Relaxed point defects in SnGe7Te8 (R3m)

Each is one defect in a periodic cell, named by the atoms that it adds and removes. Nearby atoms may have rearranged, and its site needn't be the most stable one. Unless it was free, the lattice is the bulk crystal's, which may come from another functional.

Ga in place of one Ge atom (GaGe55Sn8Te64, charge -1), relaxed in r2SCAN+rVV10:
128
Lattice="-8.4153 -14.5757 0 -16.8305 0 0 -8.4153 -4.8586 -14.5577" pbc="T T T"
Sn -29.437 -12.141 -14.553
Sn -21.027 -12.145 -14.552
Sn -25.237 -4.865 -14.552
Te -29.466 -17.006 -12.491
Te -21.049 -16.998 -12.476
Te -14.767 -13.379 -12.455
Te -25.252 -9.724 -12.489
Te -16.849 -9.721 -12.48
Te -12.651 -9.7 -12.459
Te -18.971 -6.086 -12.454
Te -10.557 -6.074 -12.462
Te -25.259 -16.982 -12.449
Te -16.843 -16.979 -12.449
Te -27.343 -13.38 -12.447
Te -23.17 -13.374 -12.441
Te -18.927 -13.373 -12.43
Te -21.046 -9.697 -12.437
Te -23.131 -6.085 -12.443
Te -14.725 -6.085 -12.439
Ge -25.245 -7.295 -11.05
Ge -31.537 -18.215 -11.034
Ge -27.345 -18.216 -11.045
Ge -23.113 -18.213 -11.027
Ge -18.926 -18.166 -10.997
Ge -29.444 -14.577 -11.037
Ge -25.229 -14.572 -10.962
Ge -21.015 -14.576 -11.013
Ge -14.76 -10.954 -11.003
Ge -27.33 -10.92 -11.049
Ge -23.097 -10.95 -10.99
Ge -18.907 -10.933 -11.013
Ge -21.024 -7.292 -10.961
Ge -16.819 -7.297 -11.031
Ge -12.6 -7.296 -10.985
Ge -16.82 -14.572 -10.948
Te -27.308 -15.762 -8.908
Te -23.215 -15.757 -8.889
Te -18.884 -15.792 -8.928
Te -14.8 -15.76 -8.892
Te -25.277 -12.209 -8.918
Te -16.819 -12.208 -8.924
Te -21.087 -12.132 -8.872
Te -12.627 -12.144 -8.864
Te -23.107 -8.458 -8.918
Te -19.009 -8.473 -8.886
Te -14.675 -8.469 -8.921
Te -10.588 -8.473 -8.902
Te -21.049 -4.924 -8.899
Te -16.845 -4.86 -8.851
Te -12.635 -4.938 -8.916
Te -8.424 -4.871 -8.861
Ge -25.231 -16.991 -7.418
Ge -16.841 -16.995 -7.442
Ge -27.337 -13.365 -7.433
Ge -23.133 -13.344 -7.439
Ge -14.735 -13.349 -7.444
Ge -21.045 -9.724 -7.442
Ge -12.609 -9.706 -7.433
Ge -23.123 -6.074 -7.428
Ge -18.927 -6.084 -7.414
Ge -14.705 -6.08 -7.434
Ge -10.511 -6.082 -7.431
Sn -21.005 -17.003 -7.3
Sn -12.618 -17 -7.275
Ga -18.919 -13.365 -7.282
Sn -25.234 -9.719 -7.291
Sn -16.811 -9.742 -7.303
Te -25.261 -14.581 -5.202
Te -21.056 -14.552 -5.177
Te -16.838 -14.575 -5.212
Te -12.635 -14.556 -5.157
Te -23.136 -10.942 -5.161
Te -18.969 -10.938 -5.178
Te -14.721 -10.942 -5.163
Te -10.556 -10.941 -5.176
Te -21.049 -7.287 -5.2
Te -16.845 -7.266 -5.169
Te -12.636 -7.289 -5.215
Te -8.429 -7.266 -5.173
Te -18.928 -3.656 -5.156
Te -14.765 -3.657 -5.176
Te -10.513 -3.654 -5.163
Te -6.34 -3.656 -5.162
Ge -23.128 -15.783 -3.754
Ge -18.909 -15.781 -3.754
Ge -14.732 -15.782 -3.75
Ge -25.234 -12.153 -3.757
Ge -16.819 -12.152 -3.754
Ge -18.927 -8.506 -3.75
Ge -14.708 -8.497 -3.755
Ge -10.515 -8.497 -3.768
Ge -12.616 -4.86 -3.76
Ge -27.326 -15.792 -3.739
Ge -21.021 -12.147 -3.687
Ge -12.613 -12.149 -3.685
Ge -23.117 -8.497 -3.749
Ge -21.021 -4.865 -3.739
Ge -16.82 -4.86 -3.675
Ge -8.4 -4.855 -3.685
Te -23.098 -13.331 -1.632
Te -19.007 -13.328 -1.613
Te -14.676 -13.328 -1.627
Te -10.591 -13.327 -1.606
Te -21.049 -9.784 -1.625
Te -12.633 -9.783 -1.621
Te -16.842 -9.713 -1.571
Te -8.43 -9.717 -1.573
Te -18.883 -6.032 -1.614
Te -14.793 -6.042 -1.606
Te -10.476 -6.044 -1.629
Te -6.384 -6.042 -1.605
Te -16.847 -2.504 -1.611
Te -8.425 -2.5 -1.623
Te -12.639 -2.434 -1.575
Te -4.214 -2.428 -1.549
Ge -23.122 -10.937 -0.155
Ge -14.709 -10.934 -0.152
Ge -10.502 -3.65 -0.155
Ge -21.028 -14.566 -0.145
Ge -12.601 -14.567 -0.123
Ge -18.925 -10.934 -0.141
Ge -10.511 -10.938 -0.135
Ge -16.818 -7.267 -0.133
Ge -8.403 -7.274 -0.139
Ge -14.726 -3.652 -0.131
Ge -6.291 -3.652 -0.124
Ge -18.911 -3.649 -0.095
Sn -16.817 -14.576 -0.006

One Te vacancy (Ge28Sn4Te31), relaxed in r2SCAN+rVV10:
63
Lattice="-8.4153 -4.8586 7.2788 0 9.7171 7.2788 -8.4153 4.8586 -7.2788" pbc="T T T"
Sn -8.409 4.863 -7.205
Te -10.541 3.632 -5.113
Te -6.276 3.632 -5.113
Te -8.409 7.325 -5.113
Ge -12.613 2.436 -3.617
Ge -4.204 2.436 -3.617
Ge -8.409 9.718 -3.617
Te -10.564 1.249 -1.568
Te -6.253 1.249 -1.568
Te -12.617 4.804 -1.568
Te -4.201 4.804 -1.568
Te -10.461 8.537 -1.568
Te -6.356 8.537 -1.568
Te -14.652 1.259 -1.541
Te -2.166 1.259 -1.541
Te -8.409 4.863 -1.528
Te -8.409 12.072 -1.541
Ge -10.511 3.649 -0.096
Ge -6.306 3.649 -0.096
Ge -8.409 7.291 -0.096
Sn -8.409 -0.018 0.063
Sn -12.635 7.304 0.063
Sn -4.182 7.304 0.063
Te -12.633 2.424 2.097
Te -4.184 2.424 2.097
Te -8.409 2.454 2.142
Te -10.495 6.068 2.142
Te -6.322 6.068 2.142
Te -8.409 9.741 2.097
Te -10.525 -1.217 2.195
Te -6.292 -1.217 2.195
Te -14.732 6.07 2.195
Te -2.085 6.07 2.195
Te -12.616 9.736 2.195
Te -4.202 9.736 2.195
Ge -14.71 1.225 3.571
Ge -10.53 1.21 3.551
Ge -6.287 1.21 3.551
Ge -2.107 1.225 3.571
Ge -12.633 4.853 3.551
Ge -8.409 4.863 3.601
Ge -4.184 4.853 3.551
Ge -10.512 8.527 3.551
Ge -6.306 8.527 3.551
Ge -8.409 12.14 3.571
Ge -8.409 -2.192 3.801
Ge -14.518 8.391 3.801
Ge -2.299 8.391 3.801
Te -8.409 -0.124 5.635
Te -12.727 7.357 5.635
Te -4.09 7.357 5.635
Te -10.448 3.686 5.664
Te -6.37 3.686 5.664
Te -8.409 7.218 5.664
Ge -10.528 -1.229 7.177
Ge -6.29 -1.229 7.177
Ge -14.744 6.074 7.177
Ge -2.073 6.074 7.177
Ge -12.625 9.744 7.177
Ge -4.192 9.744 7.177
Ge -8.409 3.186 7.425
Ge -9.861 5.702 7.425
Ge -6.957 5.702 7.425

One Te vacancy (Ge28Sn4Te31, charge +2), relaxed in r2SCAN+rVV10:
63
Lattice="-8.4153 -4.8586 7.2788 0 9.7171 7.2788 -8.4153 4.8586 -7.2788" pbc="T T T"
Te -8.402 7.192 -5.199
Ge -8.394 2.56 -3.747
Te -10.449 8.363 -1.755
Te -6.353 8.396 -1.727
Te -8.396 11.965 -1.676
Te -12.569 4.597 -1.635
Te -8.458 4.626 -1.645
Te -4.214 4.656 -1.617
Ge -4.212 0.171 -0.084
Ge -8.392 7.469 -0.116
Sn -8.513 0.166 -0.016
Ge -6.304 3.784 -0.007
Ge -10.507 3.85 0.047
Ge -12.773 0.121 0.213
Te -8.362 9.549 1.878
Te -6.226 13.205 1.93
Te -4.211 2.263 1.984
Te -14.723 5.904 2.023
Te -6.307 5.885 2.004
Te -2.088 5.885 1.995
Te -12.651 9.631 1.983
Te -10.518 13.157 1.981
Te -12.626 2.296 2.084
Te -8.419 2.362 2.137
Te -10.509 5.957 2.059
Te -4.197 9.622 2.088
Ge -10.47 8.553 3.361
Ge -4.275 -2.307 3.476
Ge -6.305 1.413 3.64
Ge -2.097 1.381 3.608
Ge -4.19 5.015 3.6
Ge -6.279 8.663 3.603
Ge -12.578 -2.334 3.683
Ge -8.434 -2.287 3.676
Ge -14.725 1.415 3.667
Ge -10.506 1.399 3.713
Ge -8.346 4.987 3.664
Ge -12.677 5.065 3.696
Te -2.171 10.806 5.549
Te -10.44 3.526 5.598
Te -6.391 3.531 5.567
Te -4.214 7.139 5.6
Te -14.586 10.788 5.641
Te -6.267 10.795 5.581
Te -8.392 -0.169 5.656
Te -8.449 7.149 5.651
Te -12.57 7.194 5.656
Sn -4.215 2.51 7.247
Ge -8.415 2.604 7.248
Ge -14.693 6.201 7.16
Ge -6.314 6.219 7.184
Ge -2.093 6.221 7.197
Sn -8.416 -4.768 7.283
Ge -10.506 -1.057 7.275
Ge -6.297 -1.076 7.271
Sn -12.604 2.521 7.322
Ge -10.503 6.242 7.293
Te -6.436 8.388 9.174
Te -8.407 4.69 9.269
Te -10.508 8.304 9.354
Ge -8.405 0.123 10.886
Ge -10.501 3.798 10.889
Ge -6.321 3.804 10.872

One Te vacancy (Ge28Sn4Te31, charge +1, atomic moments summing to 0.6 μB), relaxed in r2SCAN+rVV10:
63
Lattice="-8.4153 -4.8586 7.2788 0 9.7171 7.2788 -8.4153 4.8586 -7.2788" pbc="T T T"
Te -8.408 7.185 -5.193
Ge -8.407 2.504 -3.749
Ge -4.31 2.494 -3.53
Te -10.445 8.346 -1.746
Te -6.371 8.363 -1.705
Te -8.386 11.963 -1.661
Te -12.557 4.56 -1.625
Te -8.467 4.609 -1.624
Te -4.23 4.639 -1.605
Ge -4.247 0.187 -0.102
Sn -9.199 0.473 -0.149
Ge -8.408 7.411 -0.115
Ge -12.374 0.308 0.019
Ge -10.518 3.644 -0.016
Ge -6.341 3.787 0.017
Sn -4.216 7.386 0.067
Te -8.367 9.519 1.89
Te -10.504 13.168 1.92
Te -4.186 2.25 1.982
Te -14.719 5.89 2.033
Te -6.316 5.867 2.022
Te -2.082 5.872 1.99
Te -12.639 9.592 1.976
Te -6.307 13.204 1.99
Te -12.629 2.274 2.076
Te -8.411 2.317 2.126
Te -10.512 5.96 2.076
Te -4.187 9.635 2.08
Ge -10.488 8.5 3.378
Ge -8.347 -2.273 3.616
Ge -6.281 1.348 3.609
Ge -14.738 1.359 3.647
Ge -2.089 1.358 3.627
Ge -4.188 5.007 3.606
Ge -6.296 8.698 3.624
Ge -10.51 1.403 3.726
Ge -12.641 5.091 3.721
Ge -8.397 5.055 3.742
Te -2.159 10.807 5.533
Te -8.378 -0.197 5.645
Te -10.439 3.513 5.595
Te -6.377 3.507 5.574
Te -4.207 7.134 5.602
Te -14.5 10.797 5.607
Te -6.337 10.804 5.558
Te -12.577 7.219 5.682
Te -8.439 7.226 5.679
Sn -4.201 2.446 7.232
Ge -14.7 6.238 7.216
Ge -2.09 6.239 7.219
Ge -6.319 6.267 7.211
Sn -8.373 -4.749 7.275
Ge -10.504 -1.07 7.273
Ge -6.278 -1.074 7.272
Ge -8.392 2.611 7.257
Ge -10.49 6.28 7.306
Te -6.293 8.372 9.229
Te -8.398 4.703 9.264
Te -10.484 8.332 9.294
Ge -4.248 7.342 10.766
Ge -8.4 0.115 10.901
Ge -10.498 3.815 10.898
Ge -6.293 3.835 10.885

One Te vacancy (Ge28Sn4Te31, charge -2), loosely relaxed in r2SCAN+rVV10:
63
Lattice="-8.4153 -4.8586 7.2788 0 9.7171 7.2788 -8.4153 4.8586 -7.2788" pbc="T T T"
Te -8.364 7.184 -5.167
Ge -4.234 2.446 -3.565
Ge -8.489 2.576 -3.463
Te -10.417 8.368 -1.682
Te -6.339 8.357 -1.684
Te -12.578 4.636 -1.635
Te -4.173 4.636 -1.572
Te -8.349 4.73 -1.646
Te -8.356 11.928 -1.573
Ge -10.421 3.579 -0.219
Ge -12.441 0.196 -0.079
Ge -4.279 0.181 -0.084
Ge -6.295 3.732 -0.011
Ge -14.649 3.775 0.027
Ge -8.371 7.444 -0.004
Sn -16.765 0.076 0.075
Sn -12.564 7.35 0.06
Te -12.574 2.234 2.026
Te -8.391 2.249 2.037
Te -4.167 2.247 2.027
Te -10.462 5.769 1.954
Te -6.291 5.838 2.009
Te -2.045 5.881 2.05
Te -8.371 9.536 1.98
Te -10.496 13.177 2.018
Te -10.479 -1.366 2.056
Te -14.674 5.858 2.053
Te -12.562 9.598 2.123
Te -4.149 9.616 2.135
Te -6.294 13.136 2.09
Ge -4.222 -2.211 3.543
Ge -8.415 -2.292 3.608
Ge -14.656 1.345 3.644
Ge -10.456 1.315 3.594
Ge -6.314 1.364 3.6
Ge -8.399 4.841 3.605
Ge -12.506 4.976 3.604
Ge -4.184 5.014 3.62
Ge -2.05 1.39 3.664
Ge -16.761 4.957 3.669
Ge -14.626 8.662 3.696
Ge -10.424 8.748 3.718
Ge -6.313 8.722 3.715
Sn -10.788 10.985 5.307
Te -10.396 3.506 5.612
Te -6.341 3.513 5.595
Te -8.39 7.17 5.636
Te -14.572 10.77 5.642
Te -2.141 10.792 5.615
Te -8.359 -0.187 5.71
Te -12.562 7.087 5.683
Te -4.182 7.115 5.662
Te -6.395 10.757 5.661
Ge -8.366 2.592 7.242
Ge -6.356 6.251 7.223
Ge -10.476 -1.071 7.305
Sn -12.591 2.493 7.321
Ge -2.057 6.227 7.309
Ge -10.424 6.253 7.262
Ge -14.649 6.25 7.365
Te -6.371 8.378 9.247
Te -8.335 4.687 9.35
Ge -10.464 3.818 10.956

One Te vacancy (Ge28Sn4Te31, charge -4), relaxed in r2SCAN+rVV10:
63
Lattice="-8.4153 -4.8586 7.2788 0 9.7171 7.2788 -8.4153 4.8586 -7.2788" pbc="T T T"
Te -8.408 7.187 -5.175
Ge -4.2 2.464 -3.588
Ge -8.479 2.563 -3.509
Ge -12.159 2.214 -3.218
Te -8.371 4.745 -1.655
Te -10.442 8.364 -1.697
Te -6.368 8.366 -1.702
Te -12.589 4.637 -1.624
Te -4.202 4.661 -1.604
Te -8.41 11.93 -1.573
Sn -10.218 1.056 -1.535
Ge -10.426 3.597 -0.16
Ge -12.38 0.21 -0.149
Ge -4.29 0.162 -0.067
Ge -6.327 3.743 -0.033
Ge -8.405 7.465 -0.015
Sn -16.762 0.059 0.085
Sn -12.559 7.332 0.091
Te -12.613 2.247 1.95
Te -8.393 2.249 1.996
Te -4.184 2.259 2.001
Te -10.479 5.805 1.974
Te -6.312 5.849 1.999
Te -14.724 5.864 2.008
Te -2.081 5.885 2.028
Te -8.408 9.553 2.012
Te -12.619 9.62 2.114
Te -4.2 9.629 2.12
Te -10.517 13.153 2.061
Te -6.288 13.155 2.052
Ge -8.327 -2.28 3.5
Ge -10.462 1.317 3.502
Ge -6.32 1.268 3.525
Ge -14.678 1.361 3.599
Ge -2.1 1.372 3.647
Ge -8.394 4.849 3.637
Ge -12.541 5.013 3.58
Ge -4.221 5.029 3.627
Ge -6.346 8.744 3.762
Ge -10.436 8.827 3.849
Te -10.437 3.496 5.546
Te -6.341 3.475 5.547
Te -8.398 -0.168 5.649
Te -12.611 7.133 5.632
Te -8.388 7.128 5.619
Te -14.644 10.799 5.557
Te -6.34 10.769 5.65
Te -2.157 10.807 5.603
Te -4.202 7.122 5.684
Ge -10.496 -1.063 7.246
Ge -6.251 -1.092 7.238
Ge -8.369 2.604 7.166
Sn -12.601 2.519 7.308
Ge -14.674 6.28 7.335
Ge -10.433 6.298 7.26
Ge -6.34 6.336 7.377
Ge -2.102 6.252 7.389
Te -8.417 4.722 9.269
Te -6.23 8.329 9.319
Te -10.53 8.363 9.25
Ge -8.378 0.117 10.931
Ge -10.499 3.868 10.947
Ge -6.274 3.853 10.939

One Te vacancy (Ge28Sn4Te31, charge -3, atomic moments summing to 0.5 μB), relaxed in r2SCAN+rVV10:
63
Lattice="-8.4153 -4.8586 7.2788 0 9.7171 7.2788 -8.4153 4.8586 -7.2788" pbc="T T T"
Te -8.378 7.179 -5.167
Ge -12.465 2.47 -3.559
Ge -4.231 2.46 -3.593
Ge -8.479 2.565 -3.461
Te -10.424 8.359 -1.689
Te -6.355 8.356 -1.693
Te -12.568 4.626 -1.616
Te -4.183 4.643 -1.586
Te -8.355 4.726 -1.638
Te -8.384 11.932 -1.58
Ge -10.401 3.567 -0.167
Ge -12.416 0.193 -0.086
Ge -4.287 0.178 -0.08
Ge -6.305 3.73 -0.013
Ge -8.383 7.445 -0.004
Sn -16.765 0.084 0.064
Sn -12.56 7.343 0.065
Te -12.592 2.236 2.006
Te -8.386 2.243 2.022
Te -4.172 2.244 2.02
Te -10.475 5.791 1.98
Te -6.3 5.84 2.006
Te -14.699 5.862 2.035
Te -2.06 5.883 2.041
Te -8.386 9.535 1.987
Te -10.493 13.162 2.025
Te -12.597 9.607 2.106
Te -4.18 9.624 2.12
Te -6.298 13.143 2.06
Ge -8.37 -2.283 3.558
Ge -14.663 1.348 3.632
Ge -10.454 1.329 3.56
Ge -6.313 1.333 3.584
Ge -8.407 4.853 3.626
Ge -12.521 4.997 3.604
Ge -4.198 5.017 3.624
Ge -2.066 1.381 3.659
Ge -16.771 4.962 3.666
Ge -6.33 8.734 3.731
Ge -10.412 8.758 3.77
Sn -10.532 10.885 5.499
Te -10.419 3.507 5.584
Te -6.341 3.505 5.582
Te -8.403 7.168 5.627
Te -14.608 10.78 5.598
Te -6.382 10.761 5.646
Te -2.156 10.799 5.601
Te -8.374 -0.182 5.683
Te -12.595 7.109 5.657
Te -4.189 7.122 5.667
Ge -8.37 2.604 7.212
Ge -10.482 -1.068 7.285
Ge -6.237 -1.088 7.28
Sn -12.597 2.504 7.313
Ge -2.075 6.234 7.335
Ge -10.432 6.284 7.263
Ge -6.339 6.296 7.298
Ge -14.663 6.266 7.352
Te -8.385 4.703 9.305
Te -6.286 8.35 9.296
Te -10.501 8.365 9.28
Ge -10.485 3.846 10.944
Ge -6.239 3.834 10.952

One Te vacancy (Ge28Sn4Te31, charge -1, atomic moments summing to 1.8 μB), loosely relaxed in r2SCAN+rVV10:
63
Lattice="-8.4153 -4.8586 7.2788 0 9.7171 7.2788 -8.4153 4.8586 -7.2788" pbc="T T T"
Te -8.369 7.184 -5.175
Ge -4.23 2.438 -3.569
Ge -12.464 2.456 -3.58
Ge -8.434 2.533 -3.543
Te -6.351 8.35 -1.693
Te -10.416 8.365 -1.682
Te -12.568 4.636 -1.618
Te -4.194 4.632 -1.586
Te -8.38 4.683 -1.632
Te -8.374 11.943 -1.598
Ge -4.288 0.176 -0.08
Ge -10.437 3.66 -0.087
Ge -12.46 0.191 -0.043
Ge -6.293 3.729 0.01
Sn -12.575 7.352 0.034
Ge -8.373 7.448 -0.023
Sn -16.786 0.09 0.055
Te -12.591 2.23 2.012
Te -4.174 2.245 2.015
Te -10.47 5.839 1.992
Te -6.298 5.83 2.01
Te -14.694 5.876 2.024
Te -2.065 5.871 2.031
Te -8.367 9.532 1.993
Te -10.483 13.17 2.024
Te -6.288 13.158 2.045
Te -8.393 2.26 2.056
Te -12.579 9.606 2.08
Te -4.185 9.61 2.123
Ge -8.37 -2.278 3.567
Ge -14.676 1.348 3.639
Ge -10.455 1.322 3.6
Ge -6.303 1.338 3.596
Ge -8.386 4.832 3.637
Ge -12.563 5.014 3.631
Ge -4.193 5.006 3.625
Ge -2.063 1.39 3.654
Ge -6.304 8.71 3.749
Ge -10.414 8.757 3.676
Sn -10.523 10.862 5.523
Te -10.418 3.495 5.584
Te -6.348 3.514 5.594
Te -8.401 7.17 5.646
Te -14.599 10.784 5.624
Te -6.363 10.754 5.627
Te -2.157 10.791 5.591
Te -8.38 -0.184 5.669
Te -12.583 7.131 5.656
Te -4.186 7.117 5.665
Ge -8.381 2.604 7.229
Ge -10.491 -1.078 7.282
Ge -6.267 -1.079 7.271
Sn -12.591 2.498 7.324
Ge -2.08 6.246 7.311
Ge -14.661 6.252 7.304
Ge -10.417 6.287 7.287
Ge -6.347 6.299 7.291
Te -8.381 4.699 9.296
Te -6.267 8.349 9.311
Te -10.501 8.352 9.29
Ge -8.361 0.117 10.932
Ge -10.486 3.835 10.935
Ge -6.255 3.838 10.945

Ge in place of one Sn atom (Ge57Sn7Te64), relaxed in r2SCAN+rVV10:
128
Lattice="-8.4153 -14.5757 0 -16.8305 0 0 -8.4153 -4.8586 -14.5577" pbc="T T T"
Te -29.465 -17.008 -12.487
Te -21.051 -17.009 -12.489
Te -16.843 -17.017 -12.493
Te -14.766 -13.38 -12.458
Te -25.258 -9.72 -12.488
Te -21.056 -9.696 -12.454
Te -16.843 -9.723 -12.489
Te -12.633 -9.695 -12.453
Te -23.166 -6.072 -12.487
Te -18.975 -6.084 -12.458
Te -10.522 -6.07 -12.495
Te -25.26 -16.987 -12.445
Te -27.343 -13.378 -12.435
Te -23.179 -13.375 -12.449
Te -18.928 -13.38 -12.442
Te -14.717 -6.087 -12.443
Ge -31.548 -18.228 -11.057
Ge -18.918 -18.226 -11.066
Ge -25.233 -7.285 -11.057
Ge -27.345 -18.221 -11.041
Ge -23.117 -18.222 -11.029
Ge -29.445 -14.585 -11.035
Ge -25.232 -14.582 -10.959
Ge -21.025 -14.586 -11.035
Ge -16.82 -14.621 -10.995
Ge -27.324 -10.931 -11.028
Ge -23.136 -10.93 -11.042
Ge -18.913 -10.932 -11.033
Ge -14.719 -10.935 -11.047
Ge -21.058 -7.273 -10.997
Ge -16.82 -7.291 -11.038
Ge -12.574 -7.269 -10.996
Te -27.306 -15.763 -8.909
Te -23.213 -15.761 -8.885
Te -18.89 -15.763 -8.912
Te -14.799 -15.766 -8.892
Te -25.258 -12.22 -8.903
Te -21.051 -12.151 -8.854
Te -16.844 -12.219 -8.908
Te -12.638 -12.151 -8.854
Te -23.098 -8.471 -8.912
Te -19.009 -8.474 -8.898
Te -14.678 -8.476 -8.916
Te -10.59 -8.469 -8.889
Te -21.055 -4.934 -8.907
Te -16.845 -4.864 -8.853
Te -12.634 -4.934 -8.907
Te -8.427 -4.863 -8.855
Ge -25.235 -16.995 -7.419
Ge -16.819 -16.998 -7.424
Ge -27.333 -13.37 -7.431
Ge -23.134 -13.373 -7.418
Ge -18.914 -13.37 -7.432
Ge -14.724 -13.373 -7.424
Ge -21.033 -9.705 -7.428
Ge -12.61 -9.706 -7.425
Ge -23.125 -6.083 -7.431
Ge -18.935 -6.086 -7.43
Ge -14.706 -6.086 -7.437
Ge -10.509 -6.085 -7.421
Sn -25.234 -9.719 -7.283
Sn -16.818 -9.724 -7.297
Sn -21.029 -2.436 -7.283
Sn -12.608 -2.437 -7.284
Te -25.258 -14.577 -5.211
Te -21.054 -14.556 -5.166
Te -16.842 -14.577 -5.202
Te -12.634 -14.557 -5.166
Te -23.135 -10.949 -5.158
Te -10.553 -10.948 -5.169
Te -21.046 -7.291 -5.203
Te -12.639 -7.292 -5.203
Te -8.43 -7.269 -5.167
Te -18.929 -3.66 -5.158
Te -14.763 -3.659 -5.171
Te -10.513 -3.66 -5.157
Te -6.348 -3.659 -5.171
Te -18.971 -10.947 -5.144
Te -14.714 -10.947 -5.145
Te -16.842 -7.265 -5.147
Ge -23.141 -15.787 -3.76
Ge -14.72 -15.791 -3.762
Ge -25.233 -12.159 -3.753
Ge -10.515 -8.504 -3.762
Ge -12.61 -4.865 -3.75
Ge -27.325 -15.789 -3.749
Ge -18.912 -15.79 -3.747
Ge -21.027 -12.152 -3.677
Ge -16.812 -12.155 -3.733
Ge -12.605 -12.153 -3.68
Ge -23.117 -8.504 -3.749
Ge -18.928 -8.499 -3.739
Ge -14.701 -8.503 -3.733
Ge -21.025 -4.864 -3.749
Ge -16.819 -4.863 -3.68
Ge -8.403 -4.863 -3.681
Te -23.173 -13.378 -1.57
Te -10.512 -13.373 -1.555
Te -19.024 -13.337 -1.598
Te -14.659 -13.341 -1.614
Te -21.067 -9.803 -1.611
Te -12.619 -9.806 -1.611
Te -16.845 -9.719 -1.562
Te -8.427 -9.724 -1.572
Te -18.885 -6.026 -1.614
Te -14.806 -6.027 -1.6
Te -10.474 -6.048 -1.627
Te -6.383 -6.045 -1.607
Te -8.426 -2.502 -1.623
Te -16.839 -2.417 -1.571
Te -12.635 -2.431 -1.572
Te -4.217 -2.429 -1.568
Ge -10.5 -3.653 -0.151
Ge -25.228 -14.578 -0.103
Ge -21.046 -14.579 -0.126
Ge -12.584 -14.576 -0.122
Ge -23.143 -10.953 -0.137
Ge -10.486 -10.956 -0.122
Ge -18.933 -10.947 -0.135
Ge -14.702 -10.945 -0.147
Ge -16.819 -7.271 -0.132
Ge -8.403 -7.282 -0.14
Ge -6.302 -3.655 -0.14
Ge -18.913 -3.626 -0.137
Ge -14.717 -3.629 -0.126
Sn -21.027 -7.293 -0.001
Sn -12.615 -7.296 -0.005
Sn -8.402 -0.002 -0.004

One Ge vacancy (Ge27Sn4Te32, charge -2), loosely relaxed in r2SCAN+rVV10:
63
Lattice="-8.4153 -4.8586 7.2788 0 9.7171 7.2788 -8.4153 4.8586 -7.2788" pbc="T T T"
Te -8.418 7.199 -5.178
Ge -8.412 2.593 -3.653
Te -8.418 4.709 -1.65
Te -10.456 8.386 -1.706
Te -6.384 8.387 -1.705
Te -12.624 4.667 -1.62
Te -4.213 4.665 -1.625
Te -8.416 11.949 -1.624
Ge -12.597 0.17 -0.103
Ge -4.231 0.17 -0.106
Sn -8.414 0.005 0.02
Ge -8.417 7.456 -0.035
Ge -10.482 3.866 0.07
Ge -6.344 3.864 0.065
Sn -12.579 7.309 0.084
Sn -4.249 7.305 0.083
Te -12.62 2.264 1.985
Te -4.219 2.266 1.987
Te -8.418 2.372 2.041
Te -14.741 5.898 1.985
Te -10.411 5.862 2.024
Te -6.423 5.863 2.016
Te -2.097 5.894 1.997
Te -8.417 9.569 1.978
Te -10.524 13.174 2.007
Te -6.308 13.175 2.005
Te -12.612 9.623 2.092
Te -4.223 9.623 2.09
Ge -12.525 5.03 3.529
Ge -4.309 5.027 3.529
Ge -12.625 -2.325 3.613
Ge -8.411 -2.269 3.569
Ge -4.189 -2.326 3.617
Ge -10.464 1.439 3.618
Ge -6.363 1.439 3.621
Ge -10.49 8.62 3.598
Ge -6.333 8.623 3.6
Ge -14.71 1.422 3.654
Ge -2.118 1.422 3.654
Te -10.465 3.556 5.537
Te -6.366 3.553 5.545
Te -10.58 10.779 5.526
Te -6.256 10.777 5.526
Te -8.42 -0.127 5.623
Te -8.419 7.037 5.6
Te -12.628 7.129 5.616
Te -4.209 7.127 5.615
Te -14.669 10.806 5.555
Te -2.17 10.811 5.55
Ge -8.412 2.599 7.126
Ge -14.701 6.227 7.246
Ge -10.484 6.189 7.188
Ge -6.341 6.19 7.188
Ge -2.123 6.228 7.247
Sn -8.416 -4.761 7.298
Ge -10.519 -1.028 7.257
Ge -6.31 -1.032 7.257
Te -8.418 4.701 9.284
Te -10.531 8.312 9.275
Te -6.299 8.314 9.274
Ge -8.407 0.115 10.909
Ge -10.527 3.819 10.887
Ge -6.299 3.819 10.89

One Ge vacancy (Ge27Sn4Te32, charge +2), relaxed in r2SCAN+rVV10:
63
Lattice="-8.4153 -4.8586 7.2788 0 9.7171 7.2788 -8.4153 4.8586 -7.2788" pbc="T T T"
Te -8.418 7.207 -5.216
Ge -8.408 2.576 -3.685
Te -6.362 8.4 -1.75
Te -12.713 4.7 -1.712
Te -8.422 4.696 -1.682
Te -4.136 4.701 -1.699
Te -10.469 8.395 -1.742
Te -8.418 11.941 -1.627
Ge -12.64 0.148 -0.094
Ge -4.188 0.143 -0.095
Ge -10.528 3.76 -0.125
Ge -6.322 3.758 -0.086
Ge -8.408 7.488 -0.098
Sn -8.416 0.118 -0.006
Te -10.656 5.874 1.801
Te -6.184 5.876 1.821
Te -4.182 2.248 2.037
Te -12.645 2.252 2.039
Te -14.745 5.899 2.012
Te -2.091 5.899 2.016
Te -8.418 9.524 1.966
Te -10.528 13.179 2.002
Te -6.301 13.183 2.002
Te -10.516 -1.32 2.099
Te -6.319 -1.319 2.091
Te -12.643 9.612 2.084
Te -4.194 9.616 2.088
Te -8.407 4.397 2.915
Ge -12.633 -2.352 3.585
Ge -4.189 -2.351 3.582
Ge -14.758 1.368 3.612
Ge -2.062 1.369 3.619
Ge -12.682 5.012 3.611
Ge -4.137 5.007 3.621
Ge -10.518 8.663 3.615
Ge -6.308 8.664 3.619
Ge -8.412 -2.242 3.677
Ge -6.077 1.27 3.749
Ge -10.753 1.269 3.77
Te -10.627 10.791 5.495
Te -6.215 10.785 5.501
Te -10.436 3.594 5.617
Te -6.4 3.58 5.606
Te -14.668 10.808 5.574
Te -2.172 10.811 5.574
Te -8.418 -0.137 5.706
Te -12.628 7.133 5.671
Te -4.211 7.127 5.67
Te -8.42 7.237 5.819
Sn -8.416 -4.787 7.293
Ge -10.473 -1.068 7.306
Ge -6.354 -1.068 7.305
Sn -12.622 2.571 7.255
Ge -8.413 2.646 7.285
Sn -4.21 2.57 7.255
Ge -14.735 6.248 7.293
Ge -2.089 6.246 7.296
Ge -10.541 6.297 7.349
Ge -6.288 6.29 7.346
Te -8.42 4.727 9.33
Ge -8.412 0.124 10.88
Ge -10.507 3.824 10.944
Ge -6.323 3.826 10.945
